Relaxed surfaces of Ir3S8 (R-3)

Miller indices refer to the conventional cell with roughly a = 8.0 Å, c = 10.0 Å. A slab's termination, or an adsorbate's site, needn't be the most stable one. Unless it was free, the lattice is the bulk crystal's, which may come from another functional.

A (10-11) slab (12 Ir and 32 S atoms, net moment 2.5 μB), relaxed in r2SCAN with the first 22 atoms held:
44
Lattice="7.9932 0 0 0 8.0889 0 0 0 24.2148" pbc="T T F"
S 2.858 2.185 10.104
S 5.965 3.024 10.102
S 6.855 6.23 10.104
S 1.969 7.068 10.102
Ir 0 0.143 10.736
Ir 3.997 4.187 10.736
S 6.025 1.306 11.37
S 1.138 2.144 11.368
S 2.028 5.351 11.37
S 5.135 6.189 11.368
S 3.997 3.179 12.845
S 0 7.223 12.845
S 3.107 0.181 12.989
S 7.103 4.226 12.989
Ir 1.998 2.212 13.579
Ir 5.995 2.212 13.579
Ir 1.998 6.257 13.579
Ir 5.995 6.257 13.579
S 4.886 0.199 14.168
S 0.89 4.243 14.168
S 0 1.246 14.312
S 3.997 5.29 14.312
S 3.003 0.109 7.238
S 3.981 3.194 7.235
S 7.01 4.142 7.233
S 7.98 7.223 7.215
Ir 2.038 2.114 7.933
Ir 5.956 2.172 7.945
Ir 6.036 6.144 7.911
Ir 1.96 6.217 7.937
S 4.905 0.102 8.233
S 0.9 4.156 8.278
S 3.988 5.072 8.449
S 7.979 1.025 8.458
S 2.831 2.291 15.888
S 5.946 3.09 15.852
S 6.828 6.337 15.89
S 1.95 7.135 15.853
Ir 7.964 0.309 16.331
Ir 3.969 4.354 16.326
S 2.012 5.449 17.049
S 6.007 1.406 17.051
S 1.212 2.097 17.16
S 5.206 6.144 17.158

A (02-21) slab (12 Ir and 32 S atoms), relaxed in r2SCAN:
44
Lattice="7.9932 0 0 3.9966 7.0326 0 0 0 26.7182" pbc="T T F"
S 8.075 6.966 7.239
S 8.884 3.901 7.251
S 4.031 6.835 7.337
S 6.786 3.883 7.401
Ir 9.806 5.843 8.535
Ir 6.204 5.961 8.538
Ir 8.001 2.104 8.655
S 2.02 1.139 9.149
S 3.109 4.18 9.664
S 6.752 0.539 9.771
S 8.004 5.683 9.801
S 4.889 5.098 10.331
S 5.092 1.627 10.476
S 7.984 3.506 10.478
S 2.018 1.117 11.252
Ir 5.989 3.441 11.718
Ir 2.001 3.451 11.743
Ir 7.993 6.968 11.778
S 9.992 5.785 12.303
S 7.126 1.774 13.003
S 3.994 3.348 12.955
S 6.848 5.277 13.001
S 8.861 2.769 13.715
S 5.141 6.299 13.717
S 3.999 1.195 13.763
S 9.991 5.79 14.415
Ir 3.997 4.607 14.94
Ir 2.004 1.101 15
Ir 5.992 1.092 14.975
S 5.975 3.426 15.466
S 8.002 1.037 16.24
S 2.901 2.916 16.242
S 7.1 6.477 16.387
S 9.234 4.004 16.947
S 3.986 5.892 16.918
S 4.884 0.363 17.054
S 5.974 3.404 17.569
Ir 7.985 2.439 18.063
Ir 5.786 5.614 18.18
Ir 10.177 5.732 18.183
S 1.208 0.659 19.317
S 7.959 4.74 19.381
S 7.103 0.641 19.468
S 3.915 4.609 19.479

A (0001) slab (12 Ir and 32 S atoms, net moment 0.4 μB), relaxed in r2SCAN with the first 16 atoms held:
44
Lattice="7.9932 0 0 -3.9966 6.9224 0 0 0 28.2941" pbc="T T F"
S 3.997 2.307 12.111
Ir 3.997 0 12.486
Ir -1.998 3.461 12.486
Ir 1.998 3.461 12.486
S 0 4.615 12.862
S 2.028 0.143 13.803
S 6.855 1.685 13.803
S 3.107 5.094 13.803
S 5.135 0.623 14.491
S 1.969 2.164 14.491
S 4.886 4.136 14.491
S 0 4.615 15.433
Ir 0 2.307 15.808
Ir -1.998 5.769 15.808
Ir 1.998 5.769 15.808
S 0 0 16.183
S 6.421 2.526 7.354
S -2.484 4.342 7.503
S 0.055 0.036 8.6
Ir 6.059 1.269 9.222
Ir 4.09 4.599 9.243
S 3.956 2.275 9.34
Ir 1.969 1.127 9.433
S 2.074 4.761 10.438
S -0.902 2.792 10.503
S -1.136 6.349 10.511
S 1.96 6.784 11.132
S -2.892 5.208 11.18
S 0.884 1.807 11.252
S 5.994 2.432 17.045
S 3.126 0.479 17.124
S 2.841 3.975 17.094
S 1.13 2.964 17.808
S -2.018 4.458 17.778
S 0.903 6.454 17.824
S -3.991 6.921 18.593
Ir 6.06 1.203 18.98
Ir 4.091 4.624 18.986
Ir 1.969 1.158 19.077
S 4.021 2.339 19.714
S -1.265 6.396 20.533
S -1.043 2.142 20.792
S 0.963 2.144 20.949
S -2.69 5.018 20.882

A (4-2-23) slab (18 Ir and 48 S atoms, net moment 2 μB), relaxed in r2SCAN:
66
Lattice="8.0889 0 0 3.9494 13.2694 0 0 0 24.1885" pbc="T T F"
S 9.108 10.807 7.321
S 7.983 2.696 7.376
S 3.349 3.658 7.52
S 7.015 10.481 7.562
S 4.05 0.667 7.878
Ir 1.963 1.759 7.98
S 9.153 6.435 8.019
Ir 6.064 1.851 8.136
Ir 7.957 8.434 8.059
S 4.894 12.978 8.1
S 5.85 5.568 8.333
S 6.005 7.568 8.803
S 2.756 6.841 9.147
S 7.121 0.232 9.219
S 3.907 10.182 9.373
Ir 6.001 11.484 9.534
Ir 3.989 4.793 9.556
Ir 9.878 11.421 9.558
S 7.94 12.734 9.656
S 8.911 9.321 9.879
S 5.074 2.767 9.957
S 1.903 2.001 10.185
S 1.958 4.078 10.557
S 6.85 3.279 10.953
S 7.064 9.905 11.003
Ir 8.022 1.219 11.233
S 7.999 6.555 11.167
Ir 5.965 7.838 11.224
Ir 10.01 7.831 11.247
S 3.936 9.109 11.216
S 4.854 5.777 11.485
S 5.064 12.425 11.523
S 9.987 11.649 11.91
S 6.001 0.445 12.278
S 3.045 6.317 12.703
S 6.784 12.938 12.665
Ir 5.977 4.263 12.941
S 3.963 2.985 12.973
Ir 1.934 4.256 12.964
S 7.989 5.539 13.021
Ir 7.966 10.875 12.956
S 0.835 2.189 13.186
S 9.138 8.815 13.235
S 5.941 8.016 13.631
S 5.995 10.093 14.004
S 2.825 9.327 14.232
S 7.077 2.773 14.309
S 3.908 12.629 14.533
Ir 6.109 0.673 14.631
Ir 3.91 7.301 14.632
Ir 1.898 0.61 14.654
S 3.991 1.912 14.815
S 5.143 5.253 15.041
S 8.866 11.862 14.97
S 1.894 4.526 15.386
S 2.048 6.526 15.856
Ir 8.031 3.66 16.13
Ir 9.924 10.243 16.052
S 6.954 12.386 16.088
S 6.835 5.659 16.17
Ir 5.936 10.335 16.209
S 3.849 11.427 16.31
S 0.884 1.613 16.627
S 4.55 8.436 16.669
S 8.004 9.398 16.812
S 6.88 1.287 16.867

A (3-1-21) slab (30 Ir and 80 S atoms, net moment 6 μB), relaxed in r2SCAN:
110
Lattice="11.372 0 0 5.4831 12.773 0 0 0 26.9731" pbc="T T F"
S 13.613 11.128 6.927
S 9.241 11.001 7.301
Ir 11.351 10.433 7.516
S 5.297 4.129 7.938
S 10.914 4.156 7.942
S 3.48 7.045 7.941
S 9.159 7.074 7.937
S 10.725 0.78 8.14
S 5.011 0.95 8.191
Ir 2.91 0.051 8.526
Ir 5.582 6.331 8.546
Ir 11.275 6.373 8.505
Ir 13.922 12.696 8.544
S 7.908 5.613 8.681
S 13.581 5.599 8.673
S 6.137 11.961 8.667
S 2.183 2.24 8.843
S 6.194 8.596 8.793
S 12.019 8.638 8.794
S 7.908 2.186 8.885
S 11.774 12.046 8.872
Ir 5.655 2.59 9.723
Ir 11.33 2.581 9.681
S 5.033 9.184 10.407
S 3.437 2.881 10.467
S 9.135 2.878 10.484
S 10.717 9.205 10.481
S 4.966 5.983 10.685
S 10.65 5.992 10.66
S 8.974 12.273 10.708
S 14.68 12.318 10.713
Ir 5.537 11.473 10.942
Ir 2.79 5.103 10.973
Ir 8.479 5.113 10.975
Ir 11.198 11.492 11.029
S 11.969 4.227 11.222
S 7.758 10.642 11.227
S 13.46 10.679 11.233
S 6.29 4.245 11.272
S 0.588 0.985 11.372
S 6.261 1.009 11.443
S 7.812 7.371 11.399
S 13.516 7.362 11.393
Ir 5.591 7.642 12.239
Ir 11.286 7.642 12.211
S 10.774 1.514 13.029
S 9.051 7.92 13.026
S 14.743 7.934 13.03
S 5.073 1.532 13.084
S 3.418 4.615 13.223
S 9.106 4.613 13.215
S 4.899 11.049 13.189
S 10.561 11.044 13.228
Ir 5.653 3.803 13.513
Ir 11.337 3.79 13.461
Ir 8.38 10.172 13.495
Ir 14.093 10.194 13.478
S 2.201 2.977 13.75
S 11.912 9.321 13.745
S 7.884 2.979 13.759
S 6.202 9.317 13.785
S 6.216 6.078 13.944
S 11.918 6.061 13.889
S 7.731 12.431 13.943
S 13.422 12.446 13.947
Ir 5.51 12.723 14.734
Ir 11.188 12.724 14.762
S 10.729 6.583 15.53
S 3.474 0.23 15.58
S 9.178 0.221 15.574
S 5.031 6.607 15.601
S 10.7 3.348 15.702
S 9.013 9.686 15.74
S 14.716 9.724 15.746
S 5.021 3.366 15.751
Ir 11.276 8.873 15.944
Ir 2.828 2.49 16
Ir 8.512 2.479 15.998
Ir 5.564 8.892 16.031
S 6.341 1.6 16.313
S 12.025 1.609 16.288
S 7.793 8.047 16.26
S 13.499 8.093 16.265
S 2.181 4.711 16.506
S 7.856 4.715 16.489
S 11.756 11.16 16.493
S 6.069 11.181 16.566
Ir 5.66 5.012 17.292
Ir 11.336 5.002 17.25
S 3.435 5.352 18.13
S 9.082 5.406 18.088
S 10.699 8.32 18.101
S 10.455 11.728 18.179
S 16.28 11.77 18.18
S 3.409 1.993 18.3
S 9.082 1.98 18.292
S 4.965 8.404 18.306
Ir 11.408 1.261 18.428
Ir 14.08 7.541 18.447
Ir 8.551 7.67 18.429
Ir 5.716 1.22 18.468
S 11.979 6.643 18.783
S 6.265 6.813 18.833
S 2.138 0.548 19.032
S 7.831 0.519 19.036
S 6.076 3.437 19.031
S 11.694 3.464 19.035
Ir 11.123 9.932 19.458
S 13.233 9.364 19.672
S 8.861 9.237 20.046

A (3-2-12) slab (30 Ir and 80 S atoms, net moment 2 μB), relaxed in r2SCAN:
110
Lattice="8.0889 0 0 -0.1902 19.6177 0 0 0 27.1516" pbc="T T F"
S 2.937 7.095 7.429
Ir 3.878 5.044 8.149
S 3.923 8.837 8.189
S 7.348 0.163 8.328
S 4.965 2.998 8.414
S 7.684 9.745 8.368
S 3.777 18.77 8.381
S 1.688 2.273 8.711
S 1.689 12.113 8.821
S 1.837 4.325 8.894
S 1.665 14.11 8.984
Ir 6.011 8.079 9.131
Ir 5.84 17.959 9.129
S 7.972 6.933 9.234
Ir 1.751 8.199 9.212
S -0.163 16.861 9.168
Ir 1.866 18.07 9.259
S 6.745 3.554 9.378
S 6.703 13.29 9.442
S 5.015 6.135 9.575
S 4.819 15.951 9.587
Ir 8.003 1.628 10.127
Ir -0.07 11.424 10.187
S 2.941 16.69 10.62
S 2.971 6.942 10.702
S 0.992 9.492 10.938
S 0.844 19.31 10.851
S 7.877 15.936 11.087
S 7.968 6.084 11.161
S 5.93 10.883 11.24
Ir 5.904 14.691 11.246
S 5.989 1.069 11.253
Ir 1.893 4.892 11.275
Ir 5.968 4.865 11.275
S 5.88 8.77 11.281
Ir 1.796 14.719 11.265
S 5.772 18.571 11.259
S 3.929 3.621 11.375
S 3.848 13.442 11.368
S 2.803 0.36 11.787
S 2.756 10.179 11.806
S 0.804 2.893 11.855
S 0.734 12.717 11.885
Ir 3.887 8.209 12.446
Ir 3.795 18.005 12.429
S 6.993 13.466 12.939
S 7.054 3.632 12.952
S 4.986 16.023 13.048
S 5.071 6.212 13.067
S 3.925 2.923 13.38
S 3.863 12.756 13.372
Ir 1.906 1.653 13.565
Ir 5.959 1.651 13.581
S 1.886 5.515 13.579
S 1.873 7.627 13.573
Ir 1.853 11.49 13.586
Ir 5.889 11.492 13.57
S 1.792 15.336 13.591
S 1.777 17.424 13.561
S 7.985 0.386 13.78
S 7.923 10.22 13.772
S 6.777 6.93 14.085
S 6.672 16.737 14.104
S 4.794 9.51 14.2
S 4.665 19.294 14.212
Ir 7.961 4.933 14.705
Ir 7.863 14.755 14.722
S 3.025 0.425 15.267
S 1.003 2.963 15.346
S 2.955 10.249 15.296
S 0.956 12.782 15.364
S 7.919 9.521 15.777
S 7.81 19.318 15.783
S 5.918 2.26 15.912
S 5.968 4.372 15.87
Ir 1.866 8.25 15.877
Ir 5.88 8.277 15.877
S 5.859 12.074 15.899
S 5.886 14.189 15.892
Ir 1.773 18.041 15.887
Ir 5.753 18.069 15.905
S 3.88 7.058 15.991
S 3.781 16.824 16.065
S 2.767 3.651 16.214
S 2.725 13.449 16.301
S 0.789 6.2 16.449
S 0.628 16.07 16.532
Ir 3.829 1.718 16.964
Ir 3.845 11.515 17.024
S 6.833 7.007 17.576
S 6.839 16.809 17.564
S 4.954 19.47 17.709
S 5.103 9.588 17.773
Ir 2.008 4.943 17.94
S 3.876 6.209 17.918
Ir 1.703 14.69 17.892
Ir 5.838 5.063 18.021
Ir 5.818 14.801 18.022
S 3.732 15.899 17.984
S 1.904 18.65 18.167
S 2.071 1.029 18.33
S 1.922 8.817 18.258
S 2.071 10.87 18.441
S 6.883 10.144 18.737
S 4.164 3.397 18.783
S 4.5 12.979 18.823
S 7.881 13.99 18.77
S 7.925 4.305 18.963
Ir 7.97 8.098 19.002
S 0.822 6.047 19.722

A (11-20) slab (18 Ir and 48 S atoms), relaxed in r2SCAN with the first 22 atoms held:
66
Lattice="8.0889 0 0 0.1902 11.3704 0 0 0 25.4201" pbc="T T F"
S 1.056 0.733 11.157
Ir 0.048 2.843 11.157
S 7.128 4.952 11.157
S 1.151 6.419 11.157
Ir 0.143 8.528 11.157
S 7.223 10.637 11.157
S 4.053 0.59 12.046
S 4.148 6.275 12.046
S 2.049 3.475 12.295
S 2.144 9.16 12.295
S 6.973 2.209 13.125
S 7.068 7.894 13.125
Ir 2.022 0 13.155
Ir 6.067 0 13.155
S 5.256 3.476 13.185
Ir 2.117 5.685 13.155
Ir 6.162 5.685 13.155
S 5.351 9.161 13.185
S 2.09 2.21 14.015
S 2.185 7.896 14.015
S 0.086 5.095 14.263
S 0.181 10.781 14.263
S 4.943 0.687 7.217
S 3.303 5.042 7.227
S 5.038 6.373 7.217
S 3.398 10.727 7.227
Ir 4.184 2.87 7.467
Ir 4.279 8.555 7.467
S 0.024 0.444 7.947
S 0.119 6.129 7.947
S 6.209 3.489 8.224
S 6.304 9.174 8.224
S 2.835 2.23 9.106
S 2.93 7.915 9.106
Ir 2.008 0.018 9.192
S 1.147 3.513 9.158
Ir 2.103 5.704 9.192
Ir 6.199 5.678 9.176
S 1.242 9.198 9.158
Ir 6.294 11.363 9.176
S 6.188 2.202 9.967
S 6.283 7.887 9.967
S 4.131 5.103 10.288
S 4.226 10.788 10.288
S 5.015 0.666 15.137
Ir 4.111 2.816 15.128
S 3.196 5.01 15.123
S 5.11 6.352 15.137
Ir 4.206 8.501 15.128
S 3.291 10.696 15.123
S 0.019 0.521 16.098
S 0.114 6.206 16.098
S 6.124 3.402 16.361
S 6.219 9.087 16.361
Ir 2.225 5.552 17.016
Ir 2.32 11.237 17.016
S 2.932 2.188 17.136
Ir 6.058 5.669 17.091
S 3.027 7.873 17.136
Ir 6.153 11.354 17.091
S 1.32 3.469 17.319
S 1.416 9.154 17.319
S 6.144 2.162 18.013
S 6.24 7.847 18.013
S 4.157 5.177 18.23
S 4.252 10.863 18.23

A (3-1-21) slab (30 Ir and 80 S atoms, net moment 1 μB), relaxed in r2SCAN with the first 44 atoms held:
110
Lattice="11.372 0 0 5.4831 12.773 0 0 0 27.7195" pbc="T T F"
Ir 5.585 7.637 11.376
Ir 11.271 7.637 11.376
S 5.096 1.528 12.221
S 10.782 1.528 12.221
S 9.059 7.936 12.183
S 14.745 7.936 12.183
S 3.428 4.612 12.341
S 9.114 4.612 12.341
S 4.8 11.174 12.315
S 10.486 11.174 12.315
Ir 5.652 3.796 12.641
Ir 11.338 3.796 12.641
Ir 8.394 10.183 12.641
Ir 14.08 10.183 12.641
S 2.19 2.98 12.941
S 7.876 2.98 12.941
S 6.302 9.192 12.968
S 11.988 9.192 12.968
S 6.208 6.064 13.061
S 11.894 6.064 13.061
S 7.728 12.43 13.099
S 13.414 12.43 13.099
Ir 5.517 12.728 13.906
Ir 11.203 12.728 13.906
S 3.509 0.254 14.714
S 9.195 0.254 14.714
S 4.935 3.492 14.845
S 10.621 3.492 14.845
S 5.028 6.619 14.752
S 10.714 6.619 14.752
S 9.047 9.704 14.872
S 14.733 9.704 14.872
Ir 2.843 2.501 15.172
Ir 8.529 2.501 15.172
Ir 5.585 8.888 15.172
Ir 11.271 8.888 15.172
S 0.751 1.51 15.498
S 6.437 1.51 15.498
S 7.808 8.071 15.472
S 13.494 8.071 15.472
S 2.177 4.748 15.63
S 7.863 4.748 15.63
S 6.141 11.156 15.592
S 11.827 11.156 15.592
S 5.194 4.143 7.196
S 10.879 4.143 7.196
S 3.411 7.136 7.232
S 9.097 7.136 7.233
Ir 5.516 6.364 7.774
Ir 11.202 6.364 7.775
S 7.846 5.615 7.863
S 13.532 5.614 7.863
S 2.161 2.295 8.028
S 7.847 2.296 8.028
S 6.153 8.643 7.998
S 11.839 8.643 7.998
Ir 5.662 2.681 8.892
Ir 11.348 2.682 8.892
S 3.397 2.822 9.592
S 9.083 2.822 9.592
S 4.992 9.208 9.62
S 10.678 9.208 9.62
S 9.01 12.117 9.55
S 14.696 12.117 9.55
S 4.949 6.001 9.852
S 10.635 6.001 9.852
Ir 2.776 5.101 10.138
Ir 8.462 5.101 10.139
Ir 5.45 11.473 10.178
Ir 11.136 11.473 10.179
S 7.727 10.71 10.343
S 13.413 10.71 10.343
S 6.318 4.193 10.426
S 12.004 4.193 10.426
S 0.543 0.957 10.472
S 6.229 0.957 10.471
S 7.819 7.378 10.559
S 13.505 7.378 10.559
Ir 5.652 5.038 16.418
Ir 11.338 5.038 16.418
S 3.423 5.339 17.271
S 9.109 5.338 17.271
S 10.629 11.68 17.256
S 16.315 11.681 17.255
S 3.534 2.116 17.409
S 9.217 2.113 17.409
S 4.947 8.391 17.431
S 10.634 8.391 17.432
Ir 8.428 7.546 17.634
Ir 14.114 7.547 17.633
Ir 5.723 1.188 17.657
Ir 11.41 1.189 17.657
S 2.278 0.509 17.998
S 7.964 0.503 17.993
S 6.275 6.669 17.976
S 11.961 6.669 17.975
S 6.142 3.479 18.193
S 11.827 3.48 18.193
Ir 5.601 10.123 18.89
Ir 11.287 10.122 18.892
S 7.662 9.186 18.994
S 13.348 9.182 18.999
S 5.103 0.661 19.898
S 10.791 0.664 19.898
Ir 8.46 12.42 19.897
Ir 14.145 12.427 19.901
S 9.258 10.338 19.965
S 14.941 10.345 19.958
S 6.299 11.806 20.378
S 11.982 11.807 20.378

A (21-31) slab (30 Ir and 80 S atoms, net moment 1.9 μB), relaxed in r2SCAN with the first 40 atoms held:
110
Lattice="11.372 0 0 5.4831 12.773 0 0 0 26.7781" pbc="T T F"
Ir 5.652 1.295 11.2
Ir 11.338 1.295 11.2
Ir 8.394 7.682 11.2
Ir 14.08 7.682 11.2
S 4.8 8.673 11.526
S 10.486 8.673 11.526
S 6.073 11.802 11.62
S 11.759 11.802 11.62
S 3.441 1.056 12.026
S 9.127 1.056 12.026
S 2.122 4.301 12.221
S 7.808 4.301 12.221
Ir 5.585 5.136 12.465
Ir 11.271 5.136 12.465
S 3.361 5.971 12.709
S 9.047 5.971 12.709
S 7.728 9.216 12.904
S 13.414 9.216 12.904
S 4.893 11.243 13.31
S 10.579 11.243 13.31
S 6.369 1.599 13.404
S 12.055 1.599 13.404
Ir 2.775 2.59 13.73
Ir 8.461 2.59 13.73
Ir 5.517 8.977 13.73
Ir 11.203 8.977 13.73
S 4.867 3.581 14.057
S 10.553 3.581 14.057
S 6.141 6.711 14.151
S 11.827 6.711 14.151
S 8.992 8.737 14.557
S 14.678 8.737 14.557
S 7.673 11.983 14.752
S 13.359 11.983 14.752
Ir 5.652 0.045 14.996
Ir 11.338 0.045 14.996
S 3.428 0.879 15.239
S 9.114 0.879 15.239
S 2.11 4.125 15.434
S 7.796 4.125 15.434
S 3.476 3.28 7.137
S 9.161 3.28 7.138
S 2.005 1.753 7.311
S 7.691 1.753 7.311
Ir 5.532 2.578 7.666
Ir 11.218 2.578 7.666
S 7.792 6.757 7.889
S 13.478 6.756 7.888
S 5.048 8.654 8.196
S 10.734 8.656 8.196
S 6.125 11.844 8.395
S 11.81 11.845 8.395
Ir 2.712 0.057 8.8
Ir 8.399 0.057 8.799
Ir 5.616 6.476 8.827
Ir 11.302 6.477 8.825
S 4.941 0.834 8.915
S 10.627 0.834 8.915
S 6.22 4.226 9.004
S 11.905 4.227 9.003
S 3.331 6.17 9.443
S 9.017 6.17 9.443
S 7.723 9.378 9.635
S 13.409 9.378 9.635
Ir 5.501 10.229 9.958
Ir 11.187 10.229 9.958
S 8.929 11.049 10.128
S 14.615 11.048 10.127
S 2.177 1.585 10.393
S 7.863 1.585 10.393
S 5.053 3.579 10.764
S 10.739 3.579 10.764
S 6.219 6.798 10.916
S 11.905 6.798 10.915
S 4.961 6.185 15.827
S 10.647 6.185 15.826
S 6.153 9.431 15.968
S 11.84 9.431 15.967
Ir 14.029 10.311 16.249
Ir 5.578 3.903 16.268
Ir 11.264 3.903 16.268
Ir 8.343 10.312 16.25
S 4.815 11.187 16.546
S 10.501 11.187 16.547
S 6.217 1.616 16.733
S 11.902 1.616 16.733
S 3.392 3.576 17.111
S 9.079 3.578 17.112
S 7.74 7.039 17.324
S 13.426 7.039 17.323
Ir 5.514 7.81 17.511
Ir 11.201 7.808 17.509
S 8.978 8.667 17.837
S 14.663 8.668 17.835
S 7.734 11.834 18.031
S 13.421 11.834 18.032
S 5.319 1.054 18.515
S 10.999 1.053 18.512
S 6.259 4.43 18.473
S 11.946 4.43 18.474
Ir 2.735 5.255 18.462
Ir 8.421 5.253 18.462
Ir 5.456 11.501 18.69
Ir 11.14 11.502 18.692
S 4.883 6.056 18.989
S 10.571 6.054 18.988
S 5.917 9.343 19.289
S 11.603 9.342 19.289
S 8.963 11.39 19.621
S 14.649 11.393 19.623

A (01-12) slab (18 Ir and 48 S atoms, net moment 0.9 μB), relaxed in r2SCAN with the first 28 atoms held:
66
Lattice="7.9932 0 0 0 11.372 0 0 0 26.4537" pbc="T T F"
S 0.89 0.522 11.206
Ir 3.997 2.775 11.205
S 7.103 5.028 11.204
S 0.89 6.208 11.206
Ir 3.997 8.461 11.205
S 7.103 10.714 11.204
S 3.997 4.867 12.248
S 3.997 10.553 12.248
S 5.965 2.122 12.358
S 5.965 7.808 12.358
S 2.858 2.11 13.196
Ir 1.998 5.585 13.227
Ir 5.995 5.585 13.227
S 2.858 7.796 13.196
Ir 1.998 11.271 13.227
Ir 5.995 11.271 13.227
S 1.138 3.373 13.258
S 1.138 9.059 13.258
S 6.025 3.361 14.096
S 6.025 9.047 14.096
S 0 0.616 14.205
S 0 6.302 14.205
S 4.886 0.455 15.25
Ir 0 2.708 15.249
S 3.107 4.961 15.248
S 4.886 6.141 15.25
Ir 0 8.394 15.249
S 3.107 10.647 15.248
S 4.957 5.829 7.103
S 3.076 5.148 7.17
Ir 7.946 2.483 7.75
S 7.97 11.358 7.888
S 7.973 4.887 7.985
S 1.957 7.865 8.322
S 1.992 2.13 8.404
S 6.802 7.857 9.044
S 5.129 3.424 9.231
Ir 2.03 5.614 9.207
Ir 5.951 5.632 9.2
S 5.184 9.128 9.199
Ir 1.991 0.017 9.293
Ir 6.005 -0.001 9.36
S 6.793 2.166 9.552
S 2.014 9.076 9.989
S 2.073 3.449 10.07
S 4 0.609 10.157
S 3.996 6.315 10.239
S 7.992 4.942 16.142
S 7.991 10.521 16.247
S 1.911 2.037 16.375
S 2.001 7.779 16.485
S 5.226 3.302 16.959
Ir 2.03 11.2 17.145
Ir 5.959 11.2 17.136
S 6.862 1.985 17.222
Ir 6.028 5.451 17.204
Ir 1.95 5.485 17.251
S 6.877 7.719 17.267
S 5.422 9.095 17.813
S 1.905 3.301 18.079
S 2.211 9.081 18.088
S 3.975 0.574 18.401
S 4.004 5.451 18.606
Ir 3.971 2.962 18.688
S 7.089 5.026 19.275
S 0.867 6.003 19.269

A (21-31) slab (30 Ir and 80 S atoms, net moment 6 μB), relaxed in r2SCAN:
110
Lattice="11.372 0 0 5.4831 12.773 0 0 0 26.9731" pbc="T T F"
S 14.62 9.258 6.816
S 7.42 9.278 6.987
Ir 5.286 9.948 7.417
S 2.134 1.478 7.587
S 7.809 1.514 7.596
S 10.858 3.533 7.932
S 5.179 3.549 7.964
S 11.887 6.85 8.138
S 6.237 6.695 8.181
Ir 5.644 1.387 8.539
Ir 11.316 1.382 8.492
Ir 8.282 7.664 8.526
Ir 14.142 7.675 8.567
S 10.584 8.469 8.663
S 5.896 11.78 8.724
S 11.465 11.832 8.695
S 4.905 8.353 8.874
S 3.36 1.045 9.193
S 9.052 1.053 9.171
S 2.135 4.243 9.393
S 7.825 4.258 9.417
Ir 5.598 5.082 9.747
Ir 11.275 5.093 9.682
S 3.315 5.882 9.942
S 9.052 5.921 9.883
S 13.405 9.292 10.12
S 7.738 9.227 10.17
S 4.867 11.223 10.513
S 10.565 11.265 10.471
S 6.28 1.698 10.694
S 11.967 1.694 10.664
Ir 11.2 8.982 10.945
Ir 2.76 2.56 10.975
Ir 8.454 2.575 10.977
Ir 5.529 8.952 11.016
S 10.641 3.449 11.228
S 4.95 3.43 11.279
S 6.162 6.681 11.441
S 11.829 6.708 11.368
S 8.984 8.718 11.783
S 14.627 8.733 11.777
S 7.692 11.981 11.943
S 13.361 11.987 11.944
Ir 5.659 0.037 12.247
Ir 11.343 0.039 12.209
S 3.42 0.854 12.49
S 9.106 0.859 12.477
S 2.132 4.138 12.661
S 7.805 4.132 12.676
S 10.64 6.154 13.016
S 4.95 6.151 13.071
S 6.15 9.414 13.224
S 11.821 9.413 13.189
Ir 5.578 3.879 13.513
Ir 11.277 3.892 13.46
Ir 8.331 10.269 13.491
Ir 14.007 10.275 13.482
S 4.816 11.13 13.75
S 10.517 11.131 13.785
S 11.905 1.62 13.902
S 6.215 1.617 13.957
S 3.351 3.633 14.312
S 9.05 3.639 14.297
S 7.749 6.912 14.497
S 13.435 6.917 14.483
Ir 11.196 7.733 14.727
Ir 5.512 7.732 14.765
S 8.978 8.557 15.029
S 14.646 8.562 15.031
S 7.711 11.81 15.196
S 13.354 11.826 15.191
S 10.693 1.09 15.532
S 5.026 1.063 15.605
S 6.214 4.322 15.745
S 11.906 4.341 15.694
Ir 2.723 5.211 15.998
Ir 8.401 5.195 15.996
Ir 5.438 11.592 15.957
Ir 11.138 11.562 16.028
S 4.888 6.077 16.309
S 10.575 6.073 16.28
S 6.099 9.321 16.46
S 11.773 9.279 16.502
S 14.6 11.317 16.803
S 8.933 11.252 16.854
S 2.168 1.888 17.031
S 7.803 1.85 17.09
Ir 11.257 2.689 17.226
Ir 5.58 2.678 17.291
S 3.348 3.527 17.58
S 9.03 3.513 17.556
S 7.804 6.718 17.802
S 13.495 6.726 17.78
S 6.061 12.191 18.099
S 5.07 8.764 18.25
S 10.873 8.712 18.278
S 11.754 12.075 18.311
Ir 2.713 0.096 18.406
Ir 8.573 0.107 18.447
Ir 11.211 6.384 18.434
Ir 5.539 6.389 18.481
S 4.968 0.921 18.835
S 10.618 1.076 18.792
S 5.997 4.238 19.041
S 11.677 4.222 19.009
S 3.349 6.293 19.386
S 9.046 6.256 19.377
Ir 5.68 10.596 19.556
S 14.918 11.266 19.986
S 7.718 11.286 20.157
